Relaxed structures from a DFT study of one N2 molecule in amorphous SiO2 of low density

They can include metastable forms, forms that only their symmetry keeps from distorting, and reference structures, such as a clean host or a free molecule. Many lattices were held, and may come from another functional. Learned potentials proposed many of the starting structures, and made any amorphous part.

A cell of the film with one added N2 (2 N, 72 O and 36 Si atoms), relaxed in r2SCAN+rVV10:
110
Lattice="12.318 -0.1508 -0.2036 -0.1481 12.188 0.2682 -0.2065 0.2695 12.4608" pbc="T T T"
O 3.655 2.763 0.291
O 5.902 11.718 0.326
Si 11.81 1.937 0.437
O 5.259 9.162 0.432
O 9.312 11.21 0.507
Si 12.073 7.141 0.582
O 1.096 2.361 0.731
O 6.159 2.03 0.816
O 10.909 3.192 0.847
O 3.451 11.041 0.819
Si 5.09 3.249 0.86
Si 10.474 4.719 1.016
O 11.841 5.598 1.022
Si 4.298 8.002 1.041
Si 10.84 11.358 1.055
O 11.333 0.668 1.344
O 5.194 6.979 1.876
O 3.253 8.747 2.05
O 0.025 8.123 2.116
Si 2.873 10.33 2.151
O 11.079 10.265 2.216
O 1.276 10.475 2.163
O 4.964 3.719 2.385
O 9.637 4.856 2.382
O 7.584 6.528 2.849
Si 0.094 9.569 2.79
N 7.608 0.154 3.138
Si 6.043 6.89 3.238
Si 8.444 5.241 3.372
O 7.394 4 3.535
O 3.445 11.006 3.499
N 6.595 0.322 3.565
Si 5.773 4.085 3.731
O 5.457 5.638 4.108
O 5.952 8.261 4.099
O 0.376 9.259 4.341
O 3.537 1.024 4.666
O 9.109 5.655 4.79
O 5.285 3.081 4.873
Si 3.116 11.625 4.96
O 1.572 11.309 5.41
Si 4.312 2.061 5.638
O 9.982 8.085 5.591
Si 6.37 8.509 5.658
Si 0.992 9.813 5.727
Si 8.991 6.811 5.893
O 7.097 9.942 5.87
O 7.447 7.339 6.007
O 4.057 10.864 6.05
O 2.281 8.969 6.297
O 3.212 2.942 6.45
O 9.617 10.563 6.454
O 7.711 0.149 6.621
O 5.221 1.152 6.608
O 4.999 8.475 6.552
O 12.067 9.597 6.556
Si 10.5 9.207 6.673
Si 3.747 9.479 6.851
Si 8.069 10.785 6.866
O 9.46 6.199 7.33
Si 6.452 0.68 7.511
Si 2.923 3.044 8.034
O 10.21 8.557 8.14
O 3.651 9.722 8.445
O 7.95 10.236 8.391
O 1.908 1.866 8.46
O 6.833 1.939 8.473
O 2.281 4.461 8.523
Si 9.411 7.209 8.6
O 4.347 2.826 8.757
O 5.846 11.629 8.755
O 7.821 7.419 8.867
Si 5.773 2.656 9.472
Si 6.802 10.533 9.494
O 2.201 11.621 9.54
Si 1.626 0.816 9.644
O 0.043 0.463 9.667
Si 3.091 10.32 9.836
O 6.153 9.11 9.913
O 6.335 4.09 9.979
Si 2.398 5.036 10.043
O 10.035 6.686 9.995
O 1.898 6.562 10.199
Si 6.98 7.755 10.204
O 3.945 5.017 10.418
O 9.655 12.276 10.481
O 5.929 6.628 10.611
O 2.229 9.164 10.571
Si 11.328 0.368 10.677
O 5.474 1.722 10.76
O 4.248 10.843 10.849
Si 5.46 5.132 10.879
O 7.423 11.077 10.873
O 2.084 1.452 11.079
O 1.636 4.053 11.088
O 11.328 1.856 11.335
Si 2.063 7.739 11.305
O 8.082 7.821 11.402
Si 9.472 6.995 11.499
Si 8.48 12.054 11.581
O 7.872 1.247 11.719
Si 2.023 2.781 12.033
Si 6.295 1.281 12.082
O 11.547 11.491 12.146
O 0.751 7.746 12.216
O 9.336 5.566 12.267
O 3.33 7.487 12.303
O 10.51 7.925 12.316
O 5.51 4.732 12.442
Si 4.572 10.907 12.426

A cell of the film with one added N2 (2 N, 72 O and 36 Si atoms), relaxed in r2SCAN+rVV10:
110
Lattice="12.318 -0.1508 -0.2036 -0.1481 12.188 0.2682 -0.2065 0.2695 12.4608" pbc="T T T"
O 3.629 2.754 0.297
O 5.877 11.705 0.319
Si 11.786 1.927 0.435
O 5.244 9.15 0.446
O 9.292 11.205 0.508
Si 12.051 7.121 0.582
O 1.069 2.365 0.735
O 6.134 2.015 0.816
O 10.873 3.176 0.841
O 3.429 11.022 0.825
Si 5.067 3.236 0.861
Si 10.438 4.703 1.01
O 11.807 5.58 1.019
Si 4.279 7.984 1.038
Si 10.822 11.345 1.051
O 11.318 0.654 1.342
O 5.173 6.958 1.873
O 3.229 8.722 2.049
O -0.002 8.1 2.121
O 11.058 10.249 2.212
Si 2.851 10.306 2.154
O 1.254 10.451 2.165
O 4.946 3.701 2.387
O 9.603 4.84 2.377
N 2.318 5.48 2.426
Si 0.069 9.549 2.79
O 7.557 6.514 2.857
Si 6.014 6.872 3.24
Si 8.419 5.228 3.375
O 7.372 3.987 3.547
N 2.034 5.249 3.476
O 3.421 10.979 3.505
Si 5.752 4.066 3.735
O 5.425 5.619 4.109
O 5.915 8.24 4.104
O 0.348 9.24 4.343
O 3.526 1 4.662
O 9.094 5.645 4.787
O 5.26 3.058 4.872
Si 3.09 11.602 4.963
O 1.546 11.292 5.411
Si 4.284 2.045 5.642
O 9.957 8.076 5.589
Si 6.341 8.491 5.66
Si 0.965 9.796 5.729
Si 8.97 6.8 5.89
O 7.068 9.925 5.868
O 7.423 7.324 6.003
O 4.029 10.846 6.057
O 2.254 8.952 6.297
O 3.181 2.924 6.447
O 9.587 10.552 6.45
O 7.678 0.136 6.618
O 5.191 1.137 6.614
O 4.972 8.457 6.558
O 12.039 9.586 6.557
Si 10.472 9.198 6.671
Si 3.72 9.459 6.857
Si 8.038 10.772 6.861
O 9.438 6.189 7.328
Si 6.425 0.667 7.515
Si 2.9 3.036 8.033
O 10.181 8.548 8.139
O 3.619 9.704 8.45
O 7.922 10.225 8.387
O 1.886 1.859 8.466
O 6.809 1.927 8.474
O 2.26 4.453 8.523
Si 9.386 7.198 8.598
O 4.327 2.821 8.751
O 5.82 11.619 8.762
O 7.796 7.405 8.866
Si 5.75 2.648 9.471
Si 6.779 10.521 9.495
O 2.184 11.616 9.544
Si 1.604 0.808 9.648
O 0.021 0.451 9.665
Si 3.061 10.306 9.84
O 6.129 9.098 9.912
O 6.314 4.08 9.979
Si 2.378 5.029 10.042
O 10.012 6.675 9.992
O 1.876 6.554 10.195
Si 6.958 7.744 10.204
O 3.925 5.009 10.417
O 9.633 12.266 10.48
O 5.912 6.617 10.619
O 2.185 9.158 10.571
Si 11.307 0.355 10.674
O 5.447 1.716 10.76
Si 5.439 5.121 10.881
O 4.221 10.817 10.856
O 7.405 11.061 10.873
O 2.054 1.445 11.086
O 1.615 4.047 11.087
O 11.31 1.842 11.333
Si 2.04 7.728 11.303
O 8.064 7.819 11.399
Si 9.45 6.986 11.495
Si 8.457 12.044 11.58
O 7.845 1.235 11.713
Si 1.998 2.777 12.036
Si 6.269 1.269 12.08
O 11.526 11.476 12.142
O 0.737 7.721 12.227
O 9.305 5.557 12.261
O 3.321 7.487 12.283
O 10.492 7.911 12.311
O 5.487 4.718 12.443
Si 4.55 10.89 12.431

A cell of the film with one added N2 (2 N, 72 O and 36 Si atoms), relaxed in r2SCAN+rVV10:
110
Lattice="12.318 -0.1508 -0.2036 -0.1481 12.188 0.2682 -0.2065 0.2695 12.4608" pbc="T T T"
O 3.637 2.722 0.284
O 5.885 11.681 0.317
Si 11.791 1.901 0.426
O 5.24 9.124 0.42
O 9.294 11.17 0.495
Si 12.057 7.105 0.574
O 1.077 2.324 0.721
O 6.143 1.993 0.806
O 10.89 3.157 0.838
O 3.435 11.005 0.811
Si 5.072 3.211 0.852
Si 10.457 4.684 1.007
O 11.825 5.562 1.012
Si 4.282 7.964 1.032
Si 10.822 11.322 1.043
O 11.312 0.632 1.332
O 5.18 6.943 1.867
O 3.236 8.71 2.04
O 0.01 8.087 2.108
Si 2.857 10.293 2.142
O 11.063 10.229 2.204
O 1.261 10.44 2.154
O 4.945 3.68 2.376
O 9.621 4.822 2.374
O 7.568 6.493 2.843
Si 0.078 9.533 2.78
N 7.67 0.008 3.097
Si 6.026 6.852 3.23
Si 8.427 5.205 3.363
N 6.666 0.274 3.493
O 7.378 3.962 3.521
O 3.43 10.966 3.491
Si 5.758 4.046 3.721
O 5.44 5.599 4.098
O 5.932 8.222 4.093
O 0.359 9.225 4.332
O 3.528 0.985 4.654
O 9.091 5.616 4.782
O 5.273 3.042 4.864
Si 3.101 11.586 4.951
O 1.557 11.273 5.403
Si 4.298 2.024 5.628
O 9.966 8.047 5.582
Si 6.352 8.47 5.651
Si 0.975 9.777 5.719
Si 8.975 6.773 5.885
O 7.079 9.904 5.86
O 7.43 7.302 6
O 4.042 10.826 6.042
O 2.264 8.932 6.288
O 3.196 2.903 6.439
O 9.599 10.525 6.442
O 4.981 8.436 6.546
O 12.049 9.56 6.547
O 7.695 0.112 6.611
O 5.205 1.114 6.6
Si 10.483 9.17 6.663
Si 3.73 9.441 6.843
Si 8.051 10.747 6.856
O 9.444 6.163 7.323
Si 6.436 0.642 7.503
Si 2.909 3.006 8.023
O 10.192 8.521 8.131
O 3.632 9.686 8.436
O 7.932 10.198 8.381
O 1.897 1.825 8.45
O 6.819 1.901 8.465
O 2.265 4.421 8.513
Si 9.394 7.173 8.592
O 4.334 2.791 8.745
O 5.828 11.592 8.745
O 7.804 7.381 8.859
Si 5.758 2.619 9.463
Si 6.784 10.495 9.484
O 2.177 11.578 9.534
Si 1.607 0.777 9.635
O 0.023 0.432 9.654
Si 3.073 10.282 9.828
O 6.135 9.073 9.903
O 6.321 4.052 9.972
Si 2.383 4.997 10.033
O 10.019 6.652 9.988
O 1.882 6.522 10.191
Si 6.963 7.718 10.196
O 3.931 4.979 10.407
O 9.636 12.241 10.469
O 5.914 6.591 10.606
O 2.216 9.123 10.564
Si 11.309 0.334 10.665
O 5.457 1.685 10.751
O 4.23 10.808 10.839
Si 5.445 5.094 10.871
O 7.405 11.039 10.862
O 2.065 1.413 11.071
O 1.622 4.014 11.078
O 11.308 1.822 11.323
Si 2.047 7.698 11.297
O 8.065 7.788 11.394
Si 9.455 6.961 11.491
Si 8.462 12.017 11.57
O 7.854 1.209 11.71
Si 2.006 2.742 12.024
Si 6.278 1.244 12.072
O 11.529 11.458 12.135
O 0.734 7.708 12.206
O 9.318 5.532 12.259
O 3.312 7.445 12.296
O 10.493 7.891 12.309
O 5.49 4.694 12.434
Si 4.554 10.871 12.416

A cell of the film with one added N2 (2 N, 72 O and 36 Si atoms), relaxed in r2SCAN+rVV10:
110
Lattice="12.318 -0.1508 -0.2036 -0.1481 12.188 0.2682 -0.2065 0.2695 12.4608" pbc="T T T"
O 3.619 2.734 0.299
O 5.877 11.684 0.332
Si 11.771 1.922 0.433
O 5.209 9.136 0.411
O 9.275 11.181 0.49
Si 12.032 7.139 0.579
O 1.06 2.326 0.733
O 6.121 2.002 0.834
O 10.881 3.184 0.849
O 3.418 11.029 0.818
Si 5.052 3.223 0.873
Si 10.444 4.712 1.008
O 11.812 5.591 1.007
Si 4.253 7.985 1.041
Si 10.801 11.342 1.04
O 11.281 0.653 1.333
O 5.155 6.961 1.866
O -0.01 8.11 2.121
O 3.226 8.741 2.061
Si 2.841 10.324 2.153
O 11.044 10.252 2.203
O 1.243 10.462 2.16
O 4.924 3.704 2.394
O 9.61 4.858 2.376
O 7.551 6.525 2.831
Si 0.059 9.559 2.787
Si 6.011 6.884 3.223
Si 8.413 5.243 3.362
O 7.366 4.001 3.527
O 3.404 11.013 3.499
Si 5.747 4.079 3.729
O 5.429 5.635 4.102
O 5.918 8.263 4.072
O 0.336 9.264 4.343
O 3.51 1.034 4.664
O 9.073 5.669 4.778
O 5.262 3.073 4.869
Si 3.072 11.636 4.958
O 1.529 11.319 5.407
Si 4.285 2.066 5.643
O 9.974 8.09 5.584
Si 6.347 8.546 5.619
Si 0.956 9.82 5.726
O 7.066 9.985 5.811
Si 8.967 6.828 5.879
O 7.434 7.391 5.985
O 4.014 10.886 6.053
O 2.252 8.979 6.285
O 3.194 2.95 6.462
O 4.982 8.511 6.522
O 9.584 10.566 6.45
O 7.684 0.158 6.632
O 5.194 1.155 6.611
O 12.038 9.603 6.564
Si 10.47 9.213 6.673
Si 3.718 9.492 6.841
Si 8.031 10.793 6.844
N 5.887 5.125 7.122
O 9.418 6.208 7.319
Si 6.418 0.676 7.519
N 5.043 5.721 7.535
Si 2.889 3.026 8.045
O 10.163 8.56 8.138
O 1.875 1.839 8.444
O 3.623 9.717 8.437
O 7.884 10.203 8.352
O 6.793 1.923 8.498
O 2.24 4.435 8.541
Si 9.367 7.209 8.595
O 5.804 11.616 8.746
O 4.303 2.796 8.786
O 7.774 7.398 8.867
Si 5.73 2.629 9.499
Si 6.758 10.512 9.474
O 2.151 11.595 9.537
Si 1.587 0.798 9.636
O 0.001 0.461 9.657
Si 3.059 10.307 9.83
O 6.109 9.092 9.91
O 6.294 4.059 10.014
O 9.996 6.691 9.99
Si 2.359 5.016 10.058
O 1.851 6.539 10.211
Si 6.935 7.737 10.206
O 3.904 4.996 10.442
O 9.617 12.271 10.471
O 5.89 6.606 10.621
O 2.21 9.14 10.562
Si 11.289 0.365 10.668
O 5.429 1.691 10.783
O 4.209 10.841 10.844
O 7.394 11.058 10.846
Si 5.419 5.111 10.9
O 2.048 1.435 11.07
O 1.597 4.033 11.103
O 11.288 1.851 11.329
Si 2.018 7.724 11.305
O 8.039 7.809 11.403
Si 9.432 6.988 11.496
Si 8.441 12.036 11.568
O 7.833 1.224 11.722
Si 1.988 2.755 12.038
Si 6.259 1.254 12.1
O 11.512 11.485 12.134
O 0.698 7.763 12.204
O 9.305 5.554 12.257
O 3.27 7.462 12.318
O 10.461 7.919 12.324
Si 4.535 10.89 12.421
O 5.472 4.711 12.462
